Relaxed point defects in Ta5Re3 (P4/mmm)

Each is one defect in a periodic cell, named by the atoms that it adds and removes. Nearby atoms may have rearranged, and its site needn't be the most stable one. Unless it was free, the lattice is the bulk crystal's, which may come from another functional.

One interstitial H atom (HRe24Ta40), relaxed in r2SCAN with the lattice free:
65
Lattice="-6.4026 -6.4018 0 -6.4026 6.4018 0 0 6.4018 -13.0194" pbc="T T T"
Ta -6.404 0.009 -13.015
Ta -9.609 3.211 -13.013
Ta -6.406 3.209 -13.013
Ta -3.206 3.209 -13.013
Ta -9.611 6.411 -13.015
Ta -6.408 6.411 -13.01
Ta -3.205 6.411 -13.01
Ta -6.406 9.612 -13.013
Re -8.008 1.61 -11.418
Re -4.806 1.61 -11.418
Re -11.209 4.81 -11.418
Re -8.008 4.81 -11.418
Re -4.806 4.811 -11.419
Re -1.605 4.81 -11.418
Re -8.008 8.011 -11.418
Re -4.806 8.011 -11.419
Ta -6.407 0.009 -9.857
Ta -9.608 3.209 -9.856
Ta -6.407 3.21 -9.856
Ta -3.206 3.21 -9.856
Ta -9.608 6.411 -9.857
Ta -6.407 6.411 -9.856
Ta -3.205 6.411 -9.856
Ta -6.407 9.611 -9.856
Ta -8.008 1.609 -8.089
Ta -4.806 1.61 -8.093
Ta -11.209 4.81 -8.093
Ta -8.007 4.811 -8.089
Ta -4.806 4.813 -8.088
Ta -1.605 4.811 -8.089
Ta -8.007 8.01 -8.089
Ta -4.806 8.008 -8.088
Re -9.608 0.009 -6.511
Re -6.412 0.009 -6.522
Re -3.2 0.009 -6.522
Re -9.606 3.206 -6.517
Re -6.409 3.214 -6.517
Re -3.203 3.214 -6.517
Re -0.007 3.206 -6.517
Re -6.407 6.411 -6.511
Ta -4.806 -1.642 -4.966
Ta -4.806 1.659 -4.966
Ta -8.009 -1.592 -4.938
Ta -11.209 1.604 -4.938
Ta -8.009 1.61 -4.938
Ta -1.604 1.61 -4.938
Ta -8.006 4.81 -4.938
Ta -4.806 4.816 -4.938
H -4.806 0.009 -4.057
Ta -6.408 -3.193 -3.16
Ta -9.612 0.009 -3.159
Ta -9.607 3.208 -3.16
Ta -6.408 3.211 -3.16
Ta -3.205 3.211 -3.16
Ta -6.403 6.411 -3.159
Ta -6.452 0.009 -3.133
Ta -3.161 0.009 -3.133
Re -8.012 -1.594 -1.593
Re -4.806 -1.597 -1.587
Re -11.209 1.609 -1.598
Re -8.012 1.612 -1.593
Re -4.806 1.615 -1.587
Re -1.601 1.612 -1.593
Re -8.004 4.808 -1.593
Re -4.806 4.81 -1.598
